Relaxed surfaces of FeCoSi4 (R-3m)

Miller indices refer to the conventional cell with roughly a = 3.8 Å, c = 18.5 Å. A slab's termination, or an adsorbate's site, needn't be the most stable one. Unless it was free, the lattice is the bulk crystal's, which may come from another functional.

A (0001) slab (8 Co, 8 Fe and 32 Si atoms), relaxed in r2SCAN with the first 24 atoms held:
48
Lattice="6.5152 0 0 0 7.5692 0 0 0 24.9321" pbc="T T F"
Si 4.289 0 10.168
Si 1.032 1.892 10.168
Si 4.289 3.785 10.168
Si 1.032 5.677 10.168
Co 2.111 0 10.932
Co 5.369 1.892 10.932
Co 2.111 3.785 10.932
Co 5.369 5.677 10.932
Si 6.448 0 11.695
Si 3.19 1.892 11.695
Si 6.448 3.785 11.695
Si 3.19 5.677 11.695
Si 2.106 0 13.237
Si 5.363 1.892 13.237
Si 2.106 3.785 13.237
Si 5.363 5.677 13.237
Fe 6.442 0 14.015
Fe 3.185 1.892 14.015
Fe 6.442 3.785 14.015
Fe 3.185 5.677 14.015
Si 4.264 0 14.794
Si 1.006 1.892 14.794
Si 4.264 3.785 14.794
Si 1.006 5.677 14.794
Si 3.476 6.032 7.043
Si 0.218 7.214 7.043
Si 3.095 1.859 7.226
Si 6.353 3.818 7.226
Fe 4.636 0.194 7.825
Fe 0.775 1.707 7.838
Fe 4.033 3.97 7.838
Fe 1.378 5.483 7.825
Si 5.501 5.72 8.612
Si 2.244 7.526 8.612
Si 5.22 2.155 8.677
Si 1.962 3.522 8.677
Si 6.44 0.004 16.315
Si 3.182 1.893 16.309
Si 6.44 3.783 16.309
Si 3.182 5.673 16.315
Co 1.008 1.895 17.103
Co 4.266 3.782 17.103
Co 1.005 5.678 17.097
Co 4.262 7.568 17.097
Si 2.087 0.001 17.713
Si 5.346 1.891 17.719
Si 2.089 3.786 17.719
Si 5.345 5.676 17.713

A (01-12) slab (4 Co, 4 Fe and 16 Si atoms), relaxed in r2SCAN:
24
Lattice="3.7846 0 0 0 6.5299 0 0 0 24.9057" pbc="T T F"
Si 1.892 1.107 7.2
Si 0 4.271 7.227
Fe 0 6.484 7.787
Co 1.892 3.241 7.898
Si 0 2.15 8.622
Si 1.892 5.406 8.677
Si 0 6.468 10.139
Si 1.892 3.226 10.179
Co 0 2.113 10.905
Fe 1.892 5.409 10.981
Si 0 4.291 11.611
Si 1.892 1.079 11.679
Si 0 2.236 13.227
Si 1.892 5.555 13.294
Fe 0 4.436 13.925
Co 1.892 1.203 14.001
Si 0 0.09 14.727
Si 1.892 3.378 14.766
Si 0 4.44 16.229
Si 1.892 1.166 16.284
Co 0 0.075 17.007
Fe 1.892 3.362 17.118
Si 0 2.209 17.706
Si 1.892 5.575 17.678

A (01-15) slab (10 Co, 10 Fe and 40 Si atoms), relaxed in r2SCAN with the first 24 atoms held:
60
Lattice="7.5347 0 0 -1.8759 8.2407 0 0 0 25.7747" pbc="T T F"
Si -0.049 6.06 10.734
Si 3.719 6.06 10.734
Co 1.835 4.763 11.046
Co 5.602 4.763 11.046
Si -0.049 3.466 11.358
Si 3.718 3.466 11.358
Si -0.062 0.866 11.968
Si 3.706 0.866 11.968
Fe -0.054 7.798 12.27
Fe 3.714 7.798 12.27
Si 1.83 6.49 12.573
Si 5.598 6.49 12.573
Si 1.818 3.89 13.183
Si 5.585 3.89 13.183
Co -0.066 2.592 13.495
Co 3.701 2.592 13.495
Si 1.817 1.295 13.807
Si 5.585 1.295 13.807
Si -0.071 6.936 14.417
Si 3.696 6.936 14.417
Fe 1.813 5.627 14.719
Fe 5.58 5.627 14.719
Si -0.071 4.319 15.022
Si 3.697 4.319 15.022
Si -0.039 5.254 7.183
Si 3.728 5.254 7.183
Fe 1.85 3.882 7.252
Fe 5.617 3.882 7.252
Si -0.041 2.63 7.751
Si 3.726 2.63 7.751
Si 1.845 8.177 8.436
Si 5.612 8.177 8.436
Co -0.037 6.949 8.628
Co 3.731 6.949 8.628
Si 1.843 5.612 8.885
Si 5.611 5.612 8.885
Si 1.842 3.041 9.481
Si 5.609 3.041 9.481
Fe -0.041 1.747 9.833
Fe 3.726 1.747 9.833
Si 1.841 0.442 10.149
Si 5.608 0.442 10.149
Si -0.078 1.708 15.619
Si 3.689 1.708 15.619
Co 1.804 0.422 15.911
Co 5.571 0.422 15.911
Si 1.812 7.368 16.251
Si 5.579 7.368 16.251
Si 1.807 4.828 16.883
Si 5.574 4.828 16.883
Fe -0.079 3.421 17.191
Fe 3.688 3.421 17.191
Si 1.808 2.15 17.48
Si 5.575 2.15 17.48
Si -0.076 7.832 18.014
Si 3.692 7.832 18.014
Co 1.808 6.58 18.386
Co 5.575 6.58 18.386
Si -0.077 5.255 18.544
Si 3.691 5.255 18.544
